Relaxed surfaces of Ta3Se4 (P63/m)

Miller indices refer to the conventional cell with roughly a = 10.1 Å, c = 3.5 Å. A slab's termination, or an adsorbate's site, needn't be the most stable one. Unless it was free, the lattice is the bulk crystal's, which may come from another functional.

A (10-10) slab (8 Se and 6 Ta atoms), relaxed in r2SCAN with the first 9 atoms held:
14
Lattice="3.4349 0 0 0 10.1123 0 0 0 22.1332" pbc="T T F"
Se 0.859 3.035 6.263
Se 2.576 0.006 6.545
Se 2.576 6.312 6.654
Ta 0.859 8.193 7.185
Ta 2.576 3.714 8.056
Ta 0.859 1.41 8.264
Ta 2.576 7.128 9.173
Se 0.859 9.029 9.534
Se 0.859 5.056 9.605
Se 2.576 2.079 10.095
Ta 2.576 4.359 11.695
Se 2.576 7.013 11.993
Se 0.859 3.137 13.248
Ta 0.859 5.62 13.319

A (10-10) slab (8 Se and 6 Ta atoms), relaxed in r2SCAN with the first 5 atoms held:
14
Lattice="3.4349 0 0 0 10.1123 0 0 0 22.1332" pbc="T T F"
Ta 0.859 5.602 6.322
Se 0.859 3.119 6.395
Se 2.576 7.001 7.64
Ta 2.576 4.343 7.947
Se 2.576 2.048 9.543
Se 0.859 9.078 9.905
Se 0.859 5.083 10.021
Ta 2.576 7.168 10.375
Ta 0.859 1.349 11.408
Ta 2.576 3.708 11.566
Ta 0.859 8.219 12.318
Se 2.576 6.357 12.9
Se 2.576 10.105 13.058
Se 0.859 3.033 13.366

A (10-10) slab with H added as an adsorbate (1 H, 16 Se and 12 Ta atoms), relaxed in r2SCAN with the first 18 atoms held:
29
Lattice="6.8698 0 0 0 10.1123 0 0 0 22.1332" pbc="T T F"
Se 0.859 3.035 6.263
Se 4.294 3.035 6.263
Se 2.576 0.006 6.545
Se 6.011 0.006 6.545
Se 2.576 6.312 6.654
Se 6.011 6.312 6.654
Ta 0.859 8.193 7.185
Ta 4.294 8.193 7.185
Ta 2.576 3.714 8.056
Ta 6.011 3.714 8.056
Ta 0.859 1.41 8.264
Ta 4.294 1.41 8.264
Ta 2.576 7.128 9.173
Ta 6.011 7.128 9.173
Se 0.859 9.029 9.534
Se 4.294 9.029 9.534
Se 0.859 5.056 9.605
Se 4.294 5.056 9.605
Se 2.576 2.077 10.092
Se 6.011 2.078 10.091
Ta 2.575 4.399 11.631
Ta 6.013 4.345 11.69
Se 6.011 6.991 12.012
Se 2.576 7.06 11.955
Se 0.874 3.164 13.196
Se 4.279 3.162 13.192
Ta 0.912 5.669 13.348
Ta 4.241 5.667 13.345
H 2.578 5.654 14.444

A (10-10) slab with H added as an adsorbate (1 H, 16 Se and 12 Ta atoms), relaxed in r2SCAN with the first 18 atoms held:
29
Lattice="6.8698 0 0 0 10.1123 0 0 0 22.1332" pbc="T T F"
Se 0.859 3.035 6.263
Se 4.294 3.035 6.263
Se 2.576 0.006 6.545
Se 6.011 0.006 6.545
Se 2.576 6.312 6.654
Se 6.011 6.312 6.654
Ta 0.859 8.193 7.185
Ta 4.294 8.193 7.185
Ta 2.576 3.714 8.056
Ta 6.011 3.714 8.056
Ta 0.859 1.41 8.264
Ta 4.294 1.41 8.264
Ta 2.576 7.128 9.173
Ta 6.011 7.128 9.173
Se 0.859 9.029 9.534
Se 4.294 9.029 9.534
Se 0.859 5.056 9.605
Se 4.294 5.056 9.605
Se 2.598 2.065 10.09
Se 5.989 2.065 10.09
Ta 2.749 4.331 11.67
Ta 5.838 4.331 11.67
Se 2.585 6.984 11.961
Se 6.002 6.984 11.961
Se 0.859 3.182 13.065
Ta 4.294 5.621 13.343
Ta 0.859 5.662 13.283
Se 4.294 3.143 13.412
H 0.859 5.849 15.078

A (10-10) slab with S added as an adsorbate (1 S, 16 Se and 12 Ta atoms), relaxed in r2SCAN with the first 18 atoms held:
29
Lattice="6.8698 0 0 0 10.1123 0 0 0 22.1332" pbc="T T F"
Se 0.859 3.035 6.263
Se 4.294 3.035 6.263
Se 2.576 0.006 6.545
Se 6.011 0.006 6.545
Se 2.576 6.312 6.654
Se 6.011 6.312 6.654
Ta 0.859 8.193 7.185
Ta 4.294 8.193 7.185
Ta 2.576 3.714 8.056
Ta 6.011 3.714 8.056
Ta 0.859 1.41 8.264
Ta 4.294 1.41 8.264
Ta 2.576 7.128 9.173
Ta 6.011 7.128 9.173
Se 0.859 9.029 9.534
Se 4.294 9.029 9.534
Se 0.859 5.056 9.605
Se 4.294 5.056 9.605
Se 2.576 2.076 10.092
Se 6.011 2.081 10.094
Ta 6.012 4.349 11.635
Ta 2.575 4.417 11.592
Se 2.575 7.054 11.891
Se 6.01 6.968 12.065
Se 0.868 3.203 13.171
Se 4.285 3.203 13.17
Ta 0.989 5.696 13.409
Ta 4.162 5.695 13.409
S 2.577 5.916 15.184
